Relaxed structures: InAs0.8125Sb0.1875/In0.1875Al0.8125As0.5Sb0.5 on In0.75Al0.25As(001)

Each layer is strained to the substrate's lattice, and an alloy is one quasirandom cell.

Bulk In0.1875Al0.8125As0.5Sb0.5, strained in its (001) plane (13 Al, 8 As, 3 In and 8 Sb atoms), relaxed in r2SCAN+rVV10:
32
Lattice="8.4584 0 0 0 8.4584 0 0 0 11.9534" pbc="T T T"
Al 4.143 4.252 0.678
Al 0.123 4.366 0.772
Al 4.227 8.435 0.767
In 8.455 8.351 0.865
As 2.175 4.275 2.175
Sb 6.317 4.272 2.192
As 2.247 8.434 2.259
As 6.205 8.413 2.261
Al 2.163 2.139 3.516
Al 6.301 2.011 3.619
Al 2.247 6.339 3.62
Al 6.191 6.441 3.722
Sb 0.033 2.145 5.085
Sb 0.009 6.307 5.065
Sb 4.195 2.087 5.211
As 4.194 6.379 5.163
Al 4.237 4.366 6.582
Al 8.427 4.239 6.685
Al 4.136 8.319 6.712
In 0.092 8.439 6.823
Sb 2.145 4.344 8.166
Sb 6.286 4.264 8.254
As 2.253 8.302 8.282
Sb 6.227 8.425 8.356
In 2.254 2.032 9.701
Al 6.18 2.143 9.843
Al 2.158 6.405 9.832
Al 6.324 6.317 9.939
As 0.047 6.287 11.185
Sb 8.412 2.183 11.253
As 4.202 6.361 11.288
As 4.27 2.097 11.383

A superlattice of the two layers (20 Al, 32 As, 28 In and 16 Sb atoms), relaxed in r2SCAN:
96
Lattice="8.4584 0 0 0 8.4584 0 0 0 37.041" pbc="T T T"
In 0.039 0.035 0.836
In 0.002 4.207 0.789
In 4.231 4.309 0.796
In 4.206 8.403 0.794
As 6.344 0.022 2.341
As 2.128 0.02 2.4
As 2.11 4.217 2.355
As 6.351 4.222 2.351
In 6.316 2.117 3.949
In 2.038 6.335 3.894
In 6.425 6.354 3.873
In 2.148 2.131 3.971
As 8.455 2.12 5.486
As 8.454 6.344 5.514
As 4.237 2.121 5.575
Sb 4.237 6.342 5.559
In 0.001 0.011 7.056
In 8.457 4.223 7.062
In 4.23 0.082 7.228
In 4.233 4.151 7.236
As 2.054 0.014 8.7
As 6.406 0.014 8.7
As 2.055 4.216 8.707
As 6.406 4.216 8.707
In 2.015 2.111 10.275
In 6.444 2.113 10.269
In 2.027 6.347 10.259
In 6.431 6.345 10.254
Sb 4.233 2.102 11.93
As 8.454 2.114 11.923
As 8.454 6.341 11.928
Sb 4.233 6.351 11.94
In 8.443 0.013 13.486
In 8.457 4.213 13.492
In 4.246 0.002 13.723
In 4.229 4.221 13.69
As 2.04 0.024 15.132
As 2.058 4.195 15.142
As 6.421 0.024 15.191
As 6.398 4.195 15.15
In 2.024 6.346 16.635
In 2.081 2.1 16.744
In 6.438 6.319 16.68
In 6.367 2.13 16.791
As 4.199 2.082 18.334
As 0.025 6.248 18.317
Sb 4.21 6.365 18.326
As 0.019 2.193 18.366
Al 4.127 4.116 19.72
Al 0.097 4.239 19.737
Al 4.209 0.1 19.821
In 0.006 8.43 19.809
As 2.137 4.227 21.183
Sb 6.317 4.215 21.205
As 2.216 0.004 21.283
As 6.227 0.006 21.257
Al 2.137 2.137 22.572
Al 2.225 6.327 22.603
Al 6.311 2.006 22.684
Al 6.197 6.441 22.677
Sb 8.454 6.305 24.065
As 4.195 6.377 24.135
Sb 0.028 2.145 24.155
Sb 4.187 2.084 24.244
Al 4.237 4.378 25.59
Al 8.421 4.256 25.716
Al 4.136 8.306 25.72
In 0.091 8.419 25.857
Sb 2.149 4.355 27.184
Sb 6.278 4.272 27.278
As 2.261 8.296 27.303
Sb 6.218 8.42 27.38
In 2.261 2.035 28.721
Al 6.177 2.144 28.867
Al 2.164 6.406 28.859
Al 6.321 6.317 28.968
As 0.05 6.295 30.204
Sb 8.414 2.185 30.279
As 4.202 6.36 30.318
As 4.273 2.102 30.417
Al 4.144 4.261 31.674
Al 0.131 4.378 31.743
Al 4.235 8.43 31.752
In 8.457 8.35 31.852
As 2.168 4.29 33.17
Sb 6.335 4.296 33.168
As 2.257 8.428 33.242
As 6.206 8.395 33.257
Al 2.157 2.138 34.485
Al 6.317 2.026 34.563
Al 2.258 6.351 34.643
Al 6.197 6.43 34.754
Sb 0.029 2.096 36.035
Sb 4.215 2.13 36.125
Sb 0.025 6.373 36.104
As 4.197 6.355 36.181
